Relaxed structures from a DFT study of the Lomer edge dislocation in BAs (F-43m)

They can include metastable forms and reference structures, such as a clean host or a free molecule. Learned potentials proposed many of the starting structures, and made any amorphous part.

A clean dipole's atoms and cell (140 As and 140 B atoms, net moment 1 μB), relaxed in r2SCAN:
280
Lattice="17.4934 -17.0223 -1.6884 16.2859 17.0223 1.6872 0 0 6.7669" pbc="T T T"
B 24.698 -1.665 -0.062
As 12.315 -0.973 -0.057
B 17.238 -16.417 0.013
As 19.019 -15.209 0.009
B 14.193 -11.601 0.014
B 17.572 -11.599 0.013
B 20.98 -11.582 0.011
As 12.583 -10.354 0.015
As 15.91 -10.408 0.014
As 19.307 -10.379 0.012
As 22.716 -10.349 0.01
B 14.278 -6.874 0.021
B 10.969 -6.813 0.013
B 17.654 -6.817 0.009
B 7.624 -6.731 0.02
B 21.067 -6.676 0.017
B 24.478 -6.605 0.016
As 12.623 -5.666 0.02
As 15.93 -5.69 0.007
As 9.316 -5.621 0.021
As 19.317 -5.557 0.017
As 6.007 -5.491 0.014
As 22.752 -5.361 0.019
As 26.236 -5.407 0.03
B 17.226 -2.163 -0.033
B 8.377 -2.091 -0.013
B 10.407 -2.144 0.001
B 4.753 -1.827 0.009
B 20.513 -1.805 -0.017
B 28.184 -1.757 0.008
B 31.633 -1.798 0.01
As 15.567 -0.928 0.035
As 18.634 -0.77 -0.011
As 6.673 -0.682 -0.001
As 3.094 -0.601 0.008
As 29.979 -0.584 0.008
As 26.513 -0.531 -0.007
B 13.998 -2.192 0.073
As 9.944 0.062 1.491
B 15.737 -14.009 1.705
B 19.142 -14.009 1.704
As 14.111 -12.794 1.705
As 17.491 -12.803 1.704
As 20.911 -12.802 1.703
B 12.605 -9.193 1.705
B 15.952 -9.22 1.707
B 19.349 -9.166 1.703
B 22.751 -9.115 1.701
As 10.982 -7.954 1.705
As 14.282 -8.033 1.709
As 17.649 -8.007 1.703
As 21.06 -7.911 1.702
As 24.462 -7.859 1.703
B 12.558 -4.515 1.704
B 15.878 -4.539 1.695
B 6.088 -4.301 1.692
B 19.247 -4.341 1.702
B 29.736 -4.207 1.702
B 22.726 -4.069 1.7
B 26.231 -4.128 1.703
As 14.19 -3.383 1.688
As 10.915 -3.275 1.723
As 17.446 -3.268 1.705
As 7.824 -3.187 1.689
As 4.523 -3.023 1.697
As 20.825 -2.972 1.699
As 28.056 -2.972 1.702
As 24.518 -2.815 1.703
B 12.037 0.125 1.68
B 16.224 0.184 1.714
B 18.032 0.268 1.699
B 3.169 0.6 1.698
B 6.612 0.554 1.693
B 30.09 0.617 1.701
B 26.611 0.662 1.702
B 21.301 0.867 1.7
As 4.961 1.788 1.687
As 31.881 1.817 1.7
As 8.346 1.86 1.711
As 19.308 1.897 1.701
As 28.455 1.862 1.701
As 12.676 2.022 1.693
As 15.275 2.011 1.707
As 25.167 2.171 1.701
As 22.603 2.359 1.7
B 6.914 5.45 1.697
B 10.357 5.465 1.697
B 13.855 5.502 1.699
B 17.25 5.53 1.702
B 27.162 5.554 1.702
B 20.568 5.669 1.701
B 23.892 5.777 1.702
As 8.647 6.686 1.696
As 12.1 6.683 1.698
As 15.539 6.734 1.701
As 18.87 6.811 1.7
As 25.58 6.845 1.703
As 22.195 6.884 1.701
B 10.436 10.38 1.711
B 13.869 10.372 1.701
B 17.262 10.402 1.7
B 20.586 10.38 1.702
As 12.186 11.589 1.702
As 15.597 11.598 1.699
As 18.97 11.615 1.699
B 17.575 15.221 1.697
As 15.925 16.429 1.697
B 9.336 -4.504 1.752
B 14.132 -2.19 3.296
B 17.242 -16.417 3.397
As 19.025 -15.208 3.399
B 14.189 -11.6 3.398
B 17.571 -11.6 3.396
B 20.979 -11.581 3.392
As 12.58 -10.351 3.398
As 15.91 -10.411 3.397
As 19.307 -10.38 3.393
As 22.713 -10.345 3.392
B 14.267 -6.863 3.396
B 10.976 -6.833 3.404
B 17.649 -6.814 3.395
B 7.619 -6.746 3.396
B 21.065 -6.675 3.387
B 24.476 -6.603 3.387
As 9.32 -5.669 3.396
As 12.602 -5.651 3.407
As 15.922 -5.685 3.393
As 19.313 -5.555 3.39
As 6.025 -5.481 3.391
As 22.75 -5.358 3.384
As 26.238 -5.409 3.375
B 7.835 -2.033 3.402
B 4.612 -1.824 3.392
B 20.537 -1.805 3.415
B 28.18 -1.756 3.396
B 31.62 -1.797 3.394
As 12.55 -0.95 3.379
As 15.656 -0.928 3.409
As 18.672 -0.77 3.407
As 6.364 -0.655 3.396
As 3.007 -0.598 3.393
As 29.971 -0.583 3.395
As 26.512 -0.531 3.411
B 5.088 2.995 3.392
B 8.582 2.993 3.432
B 12.196 3.097 3.411
B 15.61 3.085 3.44
B 19.082 3.142 3.367
B 28.648 3.063 3.392
B 25.407 3.319 3.393
B 22.349 3.465 3.387
As 6.858 4.219 3.397
As 10.367 4.213 3.37
As 17.297 4.291 3.373
As 27.122 4.388 3.394
As 20.598 4.498 3.378
As 23.912 4.673 3.392
B 8.672 7.923 3.391
B 12.107 7.921 3.387
B 15.541 7.957 3.39
B 18.874 7.993 3.395
B 22.196 8.02 3.393
B 25.576 7.976 3.394
As 10.412 9.138 3.387
As 13.833 9.146 3.392
As 23.892 9.138 3.393
As 17.217 9.2 3.391
As 20.546 9.208 3.394
B 15.675 12.809 3.389
B 19.061 12.814 3.386
As 14.018 14.018 3.39
As 17.428 14.022 3.388
B 10.972 -2.174 3.499
B 17.281 -2.165 3.452
B 24.699 -1.665 3.468
As 21.712 -0.164 3.458
As 13.884 4.342 3.459
As 9.457 -0.851 3.62
B 23.521 -0.737 4.226
B 15.735 -14.007 5.089
B 19.136 -14.003 5.087
As 14.11 -12.793 5.09
As 17.487 -12.801 5.088
As 20.904 -12.793 5.085
B 12.605 -9.192 5.093
B 15.951 -9.217 5.088
B 19.353 -9.167 5.085
B 22.751 -9.111 5.085
As 10.977 -7.959 5.094
As 14.281 -8.028 5.089
As 17.653 -8.009 5.085
As 21.059 -7.903 5.086
As 24.459 -7.85 5.084
B 9.322 -4.532 5.054
B 12.599 -4.503 5.114
B 15.862 -4.527 5.085
B 19.27 -4.376 5.089
B 6.076 -4.319 5.095
B 26.324 -4.24 5.086
B 22.76 -4.126 5.086
As 10.923 -3.349 5.134
As 14.202 -3.289 5.078
As 17.476 -3.325 5.093
As 7.799 -3.22 5.085
As 4.522 -3.026 5.089
As 20.847 -3.014 5.085
As 24.644 -3.011 5.086
As 28.077 -2.99 5.086
B 13.093 0.137 5.07
B 14.877 0.115 5.105
B 18.22 0.438 5.081
B 3.179 0.602 5.086
B 6.649 0.561 5.086
B 30.096 0.62 5.085
B 26.645 0.691 5.085
B 21.183 0.972 5.084
As 8.49 1.716 5.071
As 4.984 1.789 5.092
As 15.995 1.796 5.091
As 31.886 1.817 5.085
As 12.039 1.904 5.076
As 28.467 1.872 5.085
As 19.386 2.032 5.085
As 25.167 2.17 5.085
As 22.588 2.378 5.085
B 10.373 5.438 5.084
B 6.908 5.458 5.081
B 17.242 5.502 5.086
B 13.834 5.587 5.085
B 20.56 5.648 5.085
B 27.161 5.554 5.086
B 23.89 5.773 5.085
As 8.654 6.676 5.083
As 12.084 6.71 5.086
As 15.547 6.748 5.084
As 18.864 6.795 5.084
As 25.577 6.845 5.085
As 22.189 6.876 5.085
B 10.44 10.376 5.07
B 13.87 10.373 5.081
B 17.263 10.403 5.082
B 20.597 10.39 5.08
As 12.188 11.59 5.08
As 15.599 11.6 5.082
As 18.978 11.619 5.082
B 17.533 15.223 5.081
As 15.898 16.429 5.081
B 23.515 -0.742 5.947
As 21.697 -0.17 6.71
B 12.204 3.094 6.745
B 15.614 3.085 6.738
As 13.888 4.342 6.71
B 5.075 3.013 6.77
B 8.561 2.99 6.754
B 19.083 3.143 6.802
B 28.647 3.064 6.778
B 25.407 3.319 6.778
B 22.35 3.467 6.782
As 6.854 4.225 6.76
As 10.363 4.204 6.794
As 17.298 4.291 6.799
As 27.121 4.389 6.777
As 20.598 4.499 6.791
As 23.912 4.674 6.778
B 8.668 7.929 6.772
B 12.101 7.931 6.779
B 15.539 7.958 6.777
B 18.875 7.995 6.772
B 22.198 8.023 6.777
B 25.574 7.973 6.778
As 13.831 9.149 6.775
As 23.894 9.143 6.779
As 10.4 9.155 6.778
As 17.217 9.2 6.776
As 20.548 9.212 6.772
B 12.258 12.81 6.774
B 15.678 12.808 6.775
B 19.061 12.814 6.777
As 14.024 14.016 6.774
As 17.428 14.021 6.774

A clean dipole's atoms and cell (140 As and 140 B atoms), relaxed in r2SCAN:
280
Lattice="17.6732 -17.054 -1.6837 16.0325 17.054 1.6917 0 0 6.7669" pbc="T T T"
B 17.346 -2.134 -0.056
As 12.401 -0.931 -0.059
B 17.408 -16.44 0.017
As 19.175 -15.238 0.013
B 14.278 -11.635 0.018
B 17.663 -11.63 0.017
B 21.072 -11.614 0.016
As 12.65 -10.4 0.018
As 15.99 -10.441 0.018
As 19.39 -10.415 0.016
As 22.797 -10.385 0.014
B 14.347 -6.884 0.029
B 17.711 -6.85 0.014
B 11.04 -6.826 0.019
B 7.695 -6.746 0.023
B 21.126 -6.726 0.023
B 24.532 -6.655 0.018
As 12.695 -5.664 0.029
As 16.001 -5.694 0.015
As 9.387 -5.626 0.026
As 19.374 -5.606 0.022
As 6.081 -5.49 0.017
As 22.817 -5.432 0.022
As 26.263 -5.429 0.037
B 8.435 -2.08 -0.01
B 10.496 -2.139 -0.001
B 20.658 -1.953 0.044
B 4.788 -1.817 0.009
B 28.173 -1.763 0.018
B 31.598 -1.787 0.018
B 24.753 -1.719 -0.043
As 15.686 -0.879 0.023
As 18.861 -0.842 0.008
As 6.689 -0.674 -0.002
As 3.112 -0.596 0.008
As 29.934 -0.58 0.016
As 26.505 -0.547 -0.001
B 14.099 -2.149 0.069
As 9.957 0.065 1.503
B 15.859 -14.037 1.709
B 19.269 -14.037 1.708
As 14.214 -12.829 1.708
As 17.604 -12.835 1.708
As 21.026 -12.834 1.707
B 16.021 -9.251 1.712
B 12.673 -9.227 1.707
B 19.419 -9.202 1.708
B 22.82 -9.155 1.707
As 14.35 -8.057 1.712
As 11.046 -7.984 1.706
As 17.713 -8.041 1.708
As 21.124 -7.956 1.707
As 24.52 -7.899 1.709
B 12.642 -4.495 1.713
B 15.96 -4.522 1.701
B 19.313 -4.396 1.708
B 6.156 -4.294 1.693
B 22.801 -4.166 1.705
B 26.257 -4.155 1.709
B 29.735 -4.198 1.709
As 10.989 -3.255 1.736
As 14.278 -3.345 1.696
As 7.889 -3.176 1.695
As 17.542 -3.249 1.71
As 20.95 -3.118 1.705
As 4.579 -3.016 1.697
As 28.054 -2.979 1.709
As 24.553 -2.867 1.709
B 12.057 0.141 1.689
B 16.297 0.212 1.715
B 18.104 0.214 1.7
B 3.162 0.607 1.698
B 6.611 0.562 1.693
B 26.528 0.649 1.709
B 30.006 0.621 1.709
B 21.344 0.745 1.707
As 4.94 1.791 1.688
As 31.781 1.82 1.708
As 8.329 1.864 1.71
As 19.17 1.929 1.705
As 28.346 1.854 1.709
As 12.591 2.06 1.699
As 15.193 2.058 1.711
As 25.01 2.129 1.709
As 22.431 2.348 1.707
B 6.822 5.453 1.696
B 10.241 5.49 1.699
B 26.971 5.522 1.709
B 13.679 5.615 1.703
B 20.335 5.632 1.706
B 17.026 5.688 1.706
B 23.685 5.714 1.709
As 8.534 6.697 1.698
As 11.939 6.757 1.701
As 21.99 6.844 1.707
As 25.376 6.808 1.71
As 15.337 6.859 1.704
As 18.691 6.871 1.705
B 10.283 10.409 1.712
B 13.695 10.431 1.704
B 20.411 10.416 1.708
B 17.086 10.459 1.704
As 12.012 11.634 1.704
As 15.416 11.651 1.703
As 18.792 11.658 1.703
B 17.354 15.264 1.701
As 15.691 16.468 1.701
B 9.409 -4.498 1.758
B 14.229 -2.145 3.315
As 17.068 4.444 3.329
B 17.412 -16.44 3.401
As 19.179 -15.237 3.403
B 14.276 -11.634 3.402
B 17.664 -11.632 3.401
B 21.073 -11.614 3.397
As 12.654 -10.389 3.403
As 15.992 -10.444 3.402
As 19.391 -10.415 3.398
As 22.796 -10.382 3.397
B 11.044 -6.85 3.406
B 14.336 -6.876 3.398
B 7.687 -6.768 3.397
B 17.706 -6.848 3.401
B 21.124 -6.724 3.393
B 24.53 -6.652 3.397
As 9.388 -5.68 3.398
As 12.674 -5.655 3.41
As 15.993 -5.69 3.396
As 19.369 -5.604 3.395
As 6.101 -5.48 3.392
As 22.815 -5.429 3.393
As 26.263 -5.429 3.381
B 7.885 -2.02 3.408
B 20.681 -1.952 3.366
B 4.648 -1.815 3.391
B 28.169 -1.764 3.401
B 31.585 -1.786 3.401
As 12.629 -0.905 3.399
As 15.772 -0.875 3.43
As 18.894 -0.844 3.392
As 3.028 -0.593 3.393
As 6.391 -0.65 3.396
As 29.927 -0.58 3.402
As 26.503 -0.547 3.419
B 5.035 2.999 3.392
B 8.52 3.007 3.427
B 12.103 3.129 3.425
B 28.503 3.056 3.401
B 15.402 3.245 3.395
B 18.747 3.18 3.367
B 25.218 3.26 3.418
B 22.106 3.413 3.411
As 6.786 4.222 3.395
As 10.275 4.236 3.372
As 13.704 4.446 3.435
As 26.939 4.353 3.411
As 20.347 4.466 3.419
As 23.701 4.61 3.421
B 8.549 7.932 3.393
B 11.95 7.979 3.393
B 15.361 8.047 3.399
B 18.703 8.047 3.401
B 22.007 8.012 3.394
B 25.386 7.962 3.397
As 23.705 9.138 3.395
As 10.259 9.175 3.392
As 13.658 9.218 3.399
As 20.377 9.24 3.399
As 17.046 9.262 3.396
B 15.484 12.859 3.393
B 18.871 12.859 3.39
As 13.819 14.061 3.393
As 17.227 14.065 3.392
B 11.043 -2.142 3.517
B 17.396 -2.136 3.483
B 24.753 -1.72 3.463
As 21.811 -0.285 3.452
As 9.497 -0.829 3.647
B 23.621 -0.773 4.215
B 15.857 -14.036 5.092
B 19.264 -14.032 5.091
As 14.213 -12.829 5.094
As 17.6 -12.833 5.092
As 21.018 -12.826 5.09
B 12.674 -9.223 5.098
B 16.021 -9.248 5.093
B 19.422 -9.203 5.09
B 22.82 -9.151 5.09
As 11.043 -7.986 5.101
As 14.351 -8.048 5.095
As 17.717 -8.043 5.09
As 21.123 -7.948 5.091
As 24.52 -7.894 5.089
B 9.389 -4.534 5.055
B 12.673 -4.498 5.118
B 15.932 -4.529 5.09
B 19.331 -4.427 5.094
B 6.14 -4.314 5.098
B 26.349 -4.262 5.094
B 22.808 -4.199 5.092
B 29.747 -4.204 5.094
As 10.992 -3.344 5.137
As 14.278 -3.273 5.085
As 17.556 -3.338 5.097
As 7.862 -3.215 5.089
As 20.928 -3.103 5.09
As 24.66 -3.057 5.093
As 4.577 -3.019 5.089
As 28.072 -2.992 5.093
B 13.189 0.219 5.079
B 15.006 0.2 5.108
B 19.249 0.318 5.086
B 3.168 0.609 5.085
B 6.633 0.571 5.086
B 20.973 0.635 5.09
B 30.017 0.623 5.092
B 26.578 0.68 5.092
As 8.44 1.73 5.064
As 4.954 1.792 5.091
As 31.787 1.82 5.093
As 11.926 1.906 5.081
As 28.367 1.864 5.093
As 15.756 2.11 5.095
As 18.314 2.106 5.088
As 24.982 2.062 5.093
As 22.143 2.285 5.092
B 6.818 5.459 5.081
B 10.263 5.461 5.086
B 26.982 5.537 5.094
B 17.052 5.596 5.09
B 13.679 5.657 5.089
B 20.359 5.66 5.09
B 23.698 5.746 5.092
As 8.544 6.686 5.084
As 11.935 6.767 5.089
As 15.367 6.837 5.088
As 25.389 6.825 5.093
As 18.688 6.85 5.089
As 22.003 6.869 5.092
B 10.284 10.408 5.074
B 13.693 10.437 5.085
B 20.424 10.426 5.085
B 17.09 10.462 5.086
As 12.011 11.638 5.083
As 15.419 11.654 5.085
As 18.801 11.664 5.086
B 17.312 15.266 5.085
As 15.665 16.468 5.084
B 23.616 -0.777 5.972
As 21.798 -0.292 6.73
B 12.109 3.123 6.74
As 13.707 4.444 6.742
B 5.023 3.015 6.77
B 8.503 2.998 6.751
B 28.503 3.057 6.784
B 15.406 3.245 6.791
B 18.748 3.179 6.81
B 25.218 3.26 6.767
B 22.107 3.415 6.771
As 6.784 4.226 6.76
As 10.271 4.226 6.796
As 26.938 4.353 6.775
As 20.347 4.466 6.761
As 23.701 4.611 6.763
B 8.547 7.936 6.773
B 11.945 7.988 6.779
B 15.361 8.049 6.775
B 18.704 8.049 6.776
B 22.01 8.016 6.789
B 25.384 7.961 6.79
As 23.709 9.144 6.79
As 10.249 9.191 6.778
As 13.656 9.221 6.773
As 20.38 9.244 6.778
As 17.046 9.263 6.778
B 15.486 12.858 6.778
B 18.87 12.858 6.781
As 13.824 14.06 6.777
As 17.227 14.065 6.778
As 17.07 4.444 6.851

A clean dipole's atoms and cell (140 As and 140 B atoms), relaxed in r2SCAN:
280
Lattice="17.8285 -17.0588 -1.6785 15.8442 17.0588 1.6919 0 0 6.7669" pbc="T T T"
B 17.361 -2.134 -0.053
As 12.411 -0.937 -0.056
B 17.554 -16.444 0.022
As 19.311 -15.243 0.019
B 14.376 -11.642 0.022
B 17.76 -11.636 0.021
B 21.166 -11.618 0.021
As 12.741 -10.407 0.021
As 16.081 -10.448 0.022
As 19.477 -10.419 0.021
As 22.878 -10.387 0.02
B 14.406 -6.889 0.031
B 17.767 -6.853 0.017
B 11.099 -6.83 0.021
B 7.755 -6.746 0.025
B 21.176 -6.729 0.027
B 24.578 -6.66 0.024
As 12.748 -5.669 0.03
As 16.052 -5.697 0.018
As 9.441 -5.627 0.027
As 19.421 -5.606 0.026
As 6.136 -5.488 0.019
As 22.857 -5.437 0.026
As 26.299 -5.437 0.043
B 8.469 -2.076 -0.006
B 10.538 -2.146 -0.004
B 20.671 -1.952 0.047
B 4.806 -1.813 0.01
B 28.159 -1.766 0.023
B 31.583 -1.786 0.023
B 24.744 -1.736 -0.043
As 15.694 -0.878 0.023
As 18.866 -0.838 0.013
As 6.694 -0.67 0
As 3.118 -0.594 0.008
As 26.481 -0.552 0.004
As 29.91 -0.582 0.021
B 14.116 -2.152 0.07
As 9.944 0.064 1.503
B 15.98 -14.043 1.714
B 19.389 -14.041 1.713
As 14.327 -12.837 1.712
As 17.715 -12.841 1.713
As 21.134 -12.837 1.712
B 16.098 -9.257 1.715
B 12.75 -9.233 1.71
B 19.493 -9.207 1.712
B 22.888 -9.158 1.712
As 14.422 -8.063 1.715
As 11.12 -7.989 1.708
As 17.782 -8.044 1.712
As 21.187 -7.959 1.712
As 24.578 -7.903 1.714
B 12.683 -4.502 1.715
B 15.997 -4.525 1.704
B 19.348 -4.395 1.712
B 6.198 -4.289 1.694
B 22.828 -4.172 1.71
B 26.277 -4.163 1.714
B 29.747 -4.199 1.715
As 11.027 -3.26 1.735
As 14.311 -3.347 1.698
As 7.927 -3.174 1.698
As 17.57 -3.249 1.713
As 20.977 -3.115 1.708
As 4.612 -3.013 1.698
As 28.058 -2.982 1.714
As 24.565 -2.88 1.714
B 12.049 0.134 1.687
B 16.288 0.211 1.718
B 18.092 0.215 1.703
B 3.152 0.609 1.699
B 6.6 0.565 1.695
B 26.486 0.646 1.713
B 29.965 0.621 1.714
B 21.338 0.729 1.711
As 4.919 1.793 1.689
As 28.293 1.85 1.713
As 31.729 1.818 1.713
As 8.304 1.869 1.713
As 19.117 1.948 1.708
As 12.545 2.058 1.701
As 15.15 2.057 1.713
As 24.944 2.121 1.713
As 22.358 2.362 1.71
B 6.754 5.458 1.698
B 10.171 5.492 1.701
B 26.88 5.518 1.712
B 13.6 5.614 1.705
B 20.245 5.641 1.708
B 16.941 5.693 1.708
B 23.594 5.715 1.712
As 8.457 6.699 1.699
As 11.857 6.759 1.702
As 21.896 6.849 1.71
As 25.281 6.809 1.713
As 15.247 6.863 1.705
As 18.597 6.88 1.707
B 10.168 10.409 1.714
B 13.574 10.436 1.705
B 20.284 10.423 1.71
B 16.96 10.466 1.705
As 11.884 11.638 1.705
As 15.284 11.658 1.704
As 18.659 11.666 1.705
B 17.182 15.272 1.702
As 15.51 16.473 1.701
B 9.45 -4.499 1.759
B 14.246 -2.147 3.317
As 16.996 4.451 3.333
B 17.558 -16.444 3.406
As 19.315 -15.242 3.408
B 14.375 -11.641 3.405
B 17.761 -11.637 3.405
B 21.167 -11.618 3.403
As 12.746 -10.397 3.406
As 16.082 -10.45 3.405
As 19.478 -10.42 3.403
As 22.878 -10.384 3.403
B 11.104 -6.855 3.408
B 14.395 -6.883 3.401
B 17.762 -6.851 3.404
B 7.747 -6.768 3.399
B 21.174 -6.727 3.397
B 24.575 -6.658 3.402
As 9.444 -5.681 3.399
As 12.729 -5.661 3.411
As 16.044 -5.693 3.398
As 19.416 -5.604 3.399
As 6.157 -5.476 3.394
As 22.854 -5.434 3.397
As 26.299 -5.437 3.386
B 7.905 -2.017 3.411
B 20.694 -1.951 3.37
B 4.665 -1.811 3.393
B 28.156 -1.766 3.406
B 31.569 -1.786 3.407
As 12.64 -0.907 3.395
As 15.78 -0.874 3.435
As 18.899 -0.84 3.392
As 3.035 -0.592 3.394
As 6.4 -0.648 3.397
As 26.479 -0.552 3.424
As 29.902 -0.582 3.407
B 4.997 3.002 3.393
B 8.473 3.015 3.429
B 12.044 3.123 3.427
B 28.435 3.054 3.405
B 15.341 3.246 3.398
B 18.679 3.188 3.371
B 25.144 3.255 3.422
B 22.028 3.422 3.414
As 6.732 4.228 3.395
As 10.216 4.24 3.375
As 26.861 4.348 3.415
As 13.637 4.445 3.437
As 20.269 4.477 3.422
As 23.624 4.611 3.424
B 8.458 7.933 3.394
B 11.855 7.98 3.394
B 21.899 8.018 3.396
B 25.276 7.963 3.4
B 15.258 8.052 3.401
B 18.596 8.055 3.403
As 23.591 9.142 3.398
As 10.159 9.176 3.393
As 13.55 9.223 3.4
As 20.264 9.247 3.402
As 16.934 9.269 3.397
B 15.337 12.866 3.393
B 18.723 12.867 3.391
As 13.665 14.066 3.393
As 17.071 14.072 3.393
B 11.062 -2.147 3.513
B 17.41 -2.136 3.486
B 24.744 -1.738 3.472
As 21.811 -0.278 3.459
As 9.513 -0.83 3.653
B 23.615 -0.78 4.219
B 15.977 -14.041 5.097
B 19.384 -14.036 5.097
As 14.325 -12.836 5.098
As 17.712 -12.839 5.097
As 21.127 -12.831 5.095
B 16.098 -9.254 5.096
B 12.752 -9.229 5.101
B 19.495 -9.207 5.095
B 22.888 -9.154 5.096
As 14.422 -8.054 5.098
As 11.116 -7.99 5.103
As 17.785 -8.046 5.094
As 21.186 -7.951 5.095
As 24.579 -7.898 5.095
B 9.429 -4.535 5.056
B 12.713 -4.504 5.118
B 15.97 -4.532 5.093
B 19.367 -4.427 5.098
B 6.181 -4.31 5.102
B 26.37 -4.272 5.099
B 22.84 -4.205 5.096
B 29.76 -4.205 5.1
As 11.029 -3.348 5.134
As 14.309 -3.275 5.086
As 17.587 -3.337 5.1
As 7.9 -3.213 5.092
As 20.955 -3.102 5.094
As 24.683 -3.072 5.097
As 4.61 -3.016 5.09
As 28.077 -2.996 5.098
B 13.18 0.214 5.08
B 14.996 0.198 5.111
B 19.235 0.324 5.088
B 3.158 0.611 5.086
B 6.623 0.575 5.088
B 20.957 0.636 5.094
B 29.976 0.623 5.097
B 26.538 0.676 5.097
As 8.409 1.746 5.069
As 4.932 1.794 5.092
As 31.735 1.819 5.098
As 11.894 1.897 5.084
As 28.314 1.86 5.097
As 15.71 2.113 5.098
As 18.267 2.106 5.09
As 24.916 2.051 5.097
As 22.083 2.299 5.095
B 6.751 5.462 5.083
B 10.192 5.465 5.088
B 26.891 5.534 5.097
B 16.967 5.604 5.092
B 13.598 5.657 5.091
B 20.269 5.669 5.093
B 23.606 5.748 5.095
As 8.466 6.689 5.085
As 11.852 6.77 5.09
As 15.277 6.842 5.09
As 25.294 6.826 5.096
As 18.593 6.86 5.091
As 21.908 6.874 5.094
B 10.17 10.408 5.074
B 13.572 10.442 5.086
B 20.298 10.434 5.087
B 16.965 10.469 5.088
As 11.884 11.641 5.083
As 15.287 11.66 5.086
As 18.668 11.671 5.087
B 17.14 15.273 5.086
As 15.484 16.473 5.085
B 23.61 -0.784 5.976
As 21.797 -0.284 6.731
B 12.051 3.119 6.743
As 13.64 4.443 6.744
B 4.985 3.017 6.772
B 8.457 3.006 6.755
B 28.434 3.054 6.788
B 15.345 3.246 6.793
B 18.68 3.187 6.812
B 25.144 3.255 6.77
B 22.028 3.423 6.774
As 6.731 4.232 6.763
As 10.212 4.231 6.797
As 26.86 4.348 6.778
As 20.268 4.477 6.763
As 23.625 4.612 6.766
B 8.456 7.937 6.774
B 11.849 7.99 6.781
B 21.902 8.022 6.791
B 25.275 7.962 6.792
B 15.257 8.054 6.777
B 18.598 8.058 6.778
As 23.595 9.149 6.793
As 10.148 9.191 6.778
As 13.549 9.226 6.775
As 16.934 9.27 6.78
As 20.267 9.252 6.78
B 15.34 12.865 6.779
B 18.722 12.866 6.783
As 13.67 14.065 6.777
As 17.071 14.071 6.779
As 16.997 4.452 6.851
